Relaxed structures from a DFT study of an O vacancy near the interface of amorphous HfO2 on amorphous SiO2

They can include metastable forms and reference structures, such as a clean host or a free molecule. Learned potentials proposed many of the starting structures, and made any amorphous part.

A reaction's end (H2Hf40O149Si35), relaxed in HSE06:
226
Lattice="11 0 0 0 11 0 0 0 24.3671" pbc="T T T"
O 7.016 3.701 0.057
Hf 8.028 7.366 0.143
Si 7.977 2.393 0.178
Hf 3.318 10.772 0.226
O 1.188 3.282 0.555
O 0.796 8.756 0.551
O 7.017 1.278 0.924
Hf 4.325 7.603 0.899
O 9.285 2.825 1.074
Hf 10.581 4.632 1.141
O 6.235 8.024 1.205
O 1.645 0.272 1.276
O 9.024 8.732 1.385
Hf 10.82 10.415 1.364
O 8.71 5.857 1.511
Hf 7.254 10.1 1.47
O 3.986 0.908 1.871
O 3.459 9.297 1.867
O 9.006 0.153 1.966
Hf 2.228 2.114 2.058
O 0.65 5.872 2.277
O 4.161 3.397 2.536
O 3.445 6.713 2.479
Hf 5.643 1.969 2.706
O 0.152 1.415 2.892
O 5.836 10.808 2.928
O 7.366 3.028 2.981
O 0.191 9.133 2.975
Hf 9.226 1.887 3.091
O 9.81 4.13 3.218
Hf 7.898 4.982 3.235
Hf 1.629 7.639 3.214
O 7.527 9.131 3.281
O 1.515 3.466 3.404
Hf 9.327 8.288 3.384
Hf 3.722 10.47 3.496
Hf 4.004 5.098 3.699
O 5.978 5.514 3.666
O 2.533 1.018 3.908
Hf 0.388 4.996 4.307
O 8.353 6.682 4.342
O 8.166 0.593 4.352
O 10.924 7.118 4.383
O 2.73 8.778 4.456
O 5.318 1.696 4.63
O 2.189 5.986 4.59
Hf 6.674 10.08 4.839
Hf 1.107 1.982 4.973
O 9.986 2.314 5.153
O 4.686 10.15 5.199
O 3.856 3.892 5.342
O 9.266 9.1 5.282
O 7.65 4.437 5.443
O 6.149 8.161 5.459
O 0.267 0.168 5.642
O 4.472 6.286 5.596
Hf 6.536 6.224 5.725
O 1.246 3.878 5.814
O 10.174 5.307 5.984
Hf 9.185 0.351 6.071
Hf 4.103 8.356 6.136
Hf 9.815 7.308 6.173
Hf 4.425 2.196 6.344
O 2.401 1.629 6.61
Hf 9.102 3.618 6.552
Hf 2.713 5.146 6.605
O 7.302 10.642 6.685
O 8.358 1.843 7.143
O 8.081 6.792 7.085
O 0.399 8.055 7.169
Hf 0.831 10.087 7.168
O 2.77 9.689 7.328
O 3.086 7.014 7.44
O 4.871 0.541 7.519
O 5.888 2.865 7.597
O 9.829 10.32 7.746
O 3.39 3.674 7.95
O 5.062 8.701 7.891
O 0.015 3.013 8.024
O 1.179 5.523 8.041
O 5.825 5.752 8.063
Hf 6.754 0.952 8.218
O 8.843 4.274 8.433
Hf 1.823 2.205 8.512
O 0.922 0.391 8.683
Hf 1.633 7.42 8.826
Hf 7.765 5.993 8.945
Hf 4.015 10.317 8.938
Hf 5.106 3.977 9.242
Hf 10.818 4.585 9.266
Hf 4.897 7.352 9.359
O 3.331 1.246 9.509
O 8.418 1.052 9.634
O 9.686 6.379 9.561
O 6.067 10.412 9.563
O 3.177 8.469 9.662
O 0.367 8.875 9.696
Hf 10.111 10.724 9.733
O 6.922 7.548 9.846
O 3.848 5.737 9.928
O 5.956 2.159 10.048
O 6.897 4.558 10.166
O 1.382 3.509 10.29
O 1.148 6.265 10.513
Hf 7.956 2.816 10.594
O 9.039 9.232 10.672
O 9.825 3.591 10.884
O 3.99 3.597 11.011
Hf 10.386 7.626 11.04
Hf 7.047 9.348 10.995
O 10.839 0.866 11.12
O 5.115 8.316 11.305
O 3.89 10.556 11.274
Hf 4.192 1.629 11.401
Hf 2.616 5.045 11.451
Hf 0.287 2.558 11.907
H 10.605 5.624 11.906
H 9.885 5.835 12.102
O 7.291 10.918 12.125
Si 4.187 9.29 12.23
O 2.367 1.837 12.355
O 7.82 2.429 12.468
O 0.392 7.897 12.675
O 5.404 1.56 12.937
O 1.053 4.319 12.995
O 3.491 5.927 12.981
O 7.297 8.296 12.967
Si 6.965 1.178 13.064
O 2.946 8.686 13.063
Si 8.557 7.216 13.21
O 5.221 9.737 13.428
O 0.328 1.882 13.791
Si 1.852 1.399 13.865
O 7.84 5.944 13.993
O 1.962 10.832 14.047
Si 6.197 8.671 14.148
Si 0.071 7.639 14.23
O 9.675 4.167 14.283
Si 4.338 6.065 14.339
Si 0.266 4.563 14.446
O 5.411 7.295 14.374
O 9.482 7.904 14.414
Si 2.341 9.338 14.43
O 7.439 0.882 14.576
O 5.05 4.624 14.557
O 0.423 6.143 14.687
O 2.809 2.144 14.906
O 1.04 8.627 15.046
Si 8.417 4.868 15.06
O 7.054 9.368 15.326
O 3.448 9.338 15.603
O 7.233 3.907 15.653
O 3.51 6.343 15.721
O 0.724 3.877 15.832
Si 7.666 10.836 15.761
Si 5.625 3.95 15.916
O 4.986 2.491 16.237
O 9.21 10.911 16.271
Si 3.445 2.024 16.383
O 9.065 5.59 16.355
O 0.34 1.428 16.857
O 3.194 0.548 16.951
O 6.81 0.271 17.051
Si 0.932 2.939 17.124
Si 3.393 9.97 17.085
O 5.087 4.848 17.172
Si 4.259 6.252 17.164
O 2.536 2.938 17.366
O 5.423 7.349 17.398
Si 10.036 0.655 17.457
O 4.776 9.792 17.822
Si 8.955 5.747 17.945
O 2.351 9.143 17.999
Si 6.187 10.374 18.216
O 9.186 1.8 18.251
O 3.168 6.568 18.316
O 7.674 6.564 18.36
O 0.21 3.449 18.486
O 10.243 6.538 18.493
Si 6.477 7.548 18.607
O 7.062 9.058 18.563
O 10.411 10.577 18.607
O 8.76 4.324 18.666
Si 9.722 3.109 19.049
Si 2.609 7.922 19.043
O 6.005 0.289 19.508
O 1.238 7.569 19.744
Si 10.694 7.221 19.876
O 5.864 7.17 20.057
Si 9.919 10.202 20.106
O 3.614 8.421 20.225
O 9.903 8.595 20.22
O 8.447 10.772 20.434
Si 7.049 0.524 20.692
O 9.675 2.919 20.67
O 7.225 2.109 20.805
O 10.481 6.173 21.099
Si 4.698 7.587 21.091
O 10.925 10.893 21.175
Si 8.366 2.888 21.629
O 3.926 6.301 21.694
O 7.801 4.35 21.997
O 6.358 10.976 22.031
O 5.393 8.513 22.247
Si 0.442 0.347 22.626
O 1.008 1.882 22.58
O 5.192 4.244 22.645
O 1.012 7.536 22.623
Si 10.649 6.599 22.655
O 2.591 4.127 22.772
Si 3.87 5.16 22.858
O 8.55 2.085 23.043
Si 6.134 9.739 23.004
O 1.743 10.302 22.952
Si 6.675 4.644 23.134
O 9.399 7.456 23.133
Si 1.967 2.821 23.508
Si 1.587 8.701 23.542
O 6.762 6.169 23.564
O 10.761 5.362 23.702
O 10.462 0.06 23.845
O 7.496 9.344 23.784
O 3.179 8.628 23.855
O 3.087 1.821 24.123
O 3.922 5.931 24.267
O 5.268 10.287 24.277

A reaction's end (H2Hf40O149Si35), relaxed in HSE06:
226
Lattice="11 0 0 0 11 0 0 0 24.3671" pbc="T T T"
O 7.052 3.64 0.102
Si 8.041 2.338 0.191
Hf 8.062 7.341 0.155
Hf 3.287 10.71 0.262
O 0.817 8.618 0.47
O 1.214 3.268 0.557
O 7.089 1.192 0.904
Hf 4.36 7.575 0.928
O 9.358 2.79 1.061
Hf 10.628 4.644 1.135
Hf 10.815 10.209 1.246
O 1.568 0.223 1.313
O 8.755 5.722 1.328
O 6.279 8.016 1.267
O 9.069 8.669 1.449
Hf 7.354 10.067 1.521
O 3.981 0.83 1.867
O 3.442 9.246 1.882
O 9.158 0.153 1.979
Hf 2.265 2.115 2.063
O 0.621 5.927 2.318
O 4.218 3.288 2.398
O 3.429 6.679 2.469
Hf 5.701 1.899 2.629
O 7.441 2.914 2.907
O 5.879 10.782 2.891
O 0.317 1.708 3.014
Hf 7.854 4.897 3.016
O 0.254 9.088 2.976
Hf 9.341 1.905 3.101
O 9.841 4.154 3.199
Hf 1.683 7.622 3.277
O 1.837 3.68 3.367
O 5.907 5.406 3.427
O 7.678 9.252 3.372
Hf 3.724 10.457 3.51
Hf 3.879 4.937 3.564
Hf 9.419 8.288 3.559
O 2.617 1.064 3.937
O 8.255 6.648 4.013
Hf 0.387 5.051 4.337
O 8.301 0.616 4.386
O 10.966 7.111 4.533
O 2.788 8.798 4.486
O 5.459 1.691 4.589
O 2.232 6.019 4.622
Hf 6.709 10.215 4.846
Hf 1.177 2.062 4.984
O 10.03 2.402 5.189
O 7.6 4.429 5.234
O 4.718 10.238 5.196
O 3.955 3.92 5.308
O 6.18 8.282 5.346
Hf 6.6 6.33 5.353
O 9.354 8.978 5.475
O 0.342 0.239 5.626
O 4.579 6.335 5.601
O 1.314 3.933 5.795
O 10.15 5.303 6.024
Hf 9.288 0.397 6.123
Hf 4.201 8.412 6.146
Hf 4.522 2.214 6.279
Hf 8.962 3.687 6.447
Hf 9.925 7.275 6.544
O 2.503 1.682 6.598
Hf 2.84 5.22 6.579
O 7.401 10.667 6.705
O 7.898 6.672 6.927
Hf 1.008 10.137 7.121
O 8.446 1.872 7.178
O 0.689 8.139 7.171
O 2.953 9.845 7.194
O 4.983 0.612 7.482
O 6.02 2.894 7.536
O 3.233 7.059 7.508
O 9.985 10.358 7.76
O 3.495 3.729 7.922
O 5.149 8.765 7.91
O 0.099 2.995 8.036
O 1.303 5.521 7.983
Hf 6.85 0.971 8.216
O 8.87 4.341 8.365
O 5.677 5.751 8.417
Hf 1.908 2.271 8.49
O 9.851 6.79 8.624
O 1.119 0.373 8.707
Hf 7.774 6.048 8.921
Hf 1.729 7.363 8.915
Hf 4.048 10.431 8.888
Hf 10.809 4.639 9.115
Hf 5.229 3.892 9.181
Hf 4.839 7.422 9.343
O 3.474 1.397 9.491
O 8.495 1.016 9.647
O 3.146 8.709 9.575
O 6.101 10.475 9.556
Hf 10.223 10.701 9.737
O 6.913 7.607 9.843
O 0.396 8.837 9.752
O 6.042 2.146 10.048
O 3.31 6.208 10.049
O 7.003 4.495 10.133
O 1.433 3.548 10.262
O 0.754 6.141 10.451
Hf 8.043 2.8 10.595
H 8.939 6.04 10.56
O 9.002 9.235 10.628
Hf 10.219 7.562 10.736
O 9.873 3.635 10.794
O 4.052 3.791 10.925
Hf 7.005 9.396 10.95
O 10.918 0.887 11.095
O 5.078 8.412 11.279
O 3.911 10.704 11.281
Hf 4.219 1.77 11.397
Hf 2.507 5.076 11.446
Hf 0.301 2.623 11.83
Si 4.129 9.387 12.177
O 7.277 10.864 12.211
H 8.838 6.554 12.321
O 2.409 2.013 12.352
O 7.927 2.377 12.47
O 0.043 7.757 12.502
O 5.458 1.655 12.905
O 0.912 4.391 12.95
O 2.846 8.744 12.927
O 7.189 8.204 13.034
Si 6.994 1.189 13.072
O 3.398 5.862 13.052
O 5.113 9.772 13.442
Si 8.294 7.122 13.565
O 0.316 1.936 13.727
Si 1.847 1.496 13.825
O 2.014 10.926 13.941
Si 10.959 7.631 14.093
Si 6.053 8.695 14.169
O 9.552 4.217 14.261
Si 2.262 9.403 14.304
Si 0.158 4.603 14.407
O 7.617 5.936 14.403
Si 4.249 6.029 14.398
O 5.25 7.331 14.413
O 9.39 7.888 14.456
O 7.383 0.917 14.613
O 5.036 4.622 14.642
O 0.343 6.186 14.661
O 0.895 8.725 14.786
O 2.763 2.211 14.917
Si 8.352 4.741 15.234
O 6.954 9.394 15.322
O 3.289 9.309 15.544
O 7.169 3.777 15.797
O 0.649 3.906 15.778
O 3.414 6.268 15.783
Si 7.616 10.846 15.771
Si 5.552 3.902 16.004
O 9.173 10.901 16.244
O 4.886 2.454 16.319
Si 3.332 2.014 16.41
O 9.15 5.339 16.491
O 0.24 1.476 16.819
O 3.017 0.522 16.911
Si 3.311 9.951 17.025
O 6.838 0.283 17.105
Si 0.826 2.986 17.088
Si 4.154 6.19 17.227
O 5.029 4.817 17.253
Si 9.963 0.681 17.436
O 2.423 2.945 17.375
O 5.255 7.351 17.467
O 4.75 9.871 17.662
Si 8.905 5.71 18.031
O 2.366 9.079 17.996
O 9.106 1.833 18.226
O 7.584 6.564 18.151
Si 6.133 10.376 18.215
O 0.091 3.512 18.439
O 3.052 6.468 18.376
O 10.157 6.571 18.534
Si 6.404 7.511 18.591
O 6.957 9.03 18.577
O 10.363 10.606 18.581
O 8.662 4.361 18.874
Si 9.647 3.111 19.075
Si 2.586 7.875 19.067
O 5.941 0.258 19.532
O 1.19 7.621 19.76
Si 10.651 7.248 19.901
O 5.897 7.074 20.065
Si 9.896 10.224 20.087
O 3.646 8.344 20.214
O 9.853 8.62 20.227
O 8.426 10.797 20.409
Si 7.012 0.509 20.698
O 9.669 2.834 20.682
O 7.189 2.096 20.83
O 10.442 6.174 21.097
Si 4.734 7.522 21.1
O 10.949 10.892 21.123
Si 8.363 2.838 21.648
O 3.96 6.246 21.719
O 7.835 4.307 22.047
O 6.367 10.939 22.046
O 5.443 8.465 22.232
O 1.061 7.488 22.535
Si 0.462 0.296 22.591
O 1.02 1.834 22.593
O 5.23 4.196 22.692
Si 10.687 6.572 22.65
O 2.633 4.07 22.785
Si 3.904 5.111 22.891
O 1.762 10.245 22.927
O 8.572 2.025 23.047
Si 6.138 9.704 23.023
Si 6.71 4.601 23.185
O 9.457 7.442 23.171
Si 1.979 2.778 23.52
Si 1.64 8.626 23.478
O 6.781 6.132 23.602
O 10.856 5.336 23.676
O 3.213 8.564 23.848
O 7.505 9.324 23.816
O 10.453 10.949 23.768
O 3.073 1.763 24.155
O 3.956 5.893 24.295
O 5.221 10.236 24.253
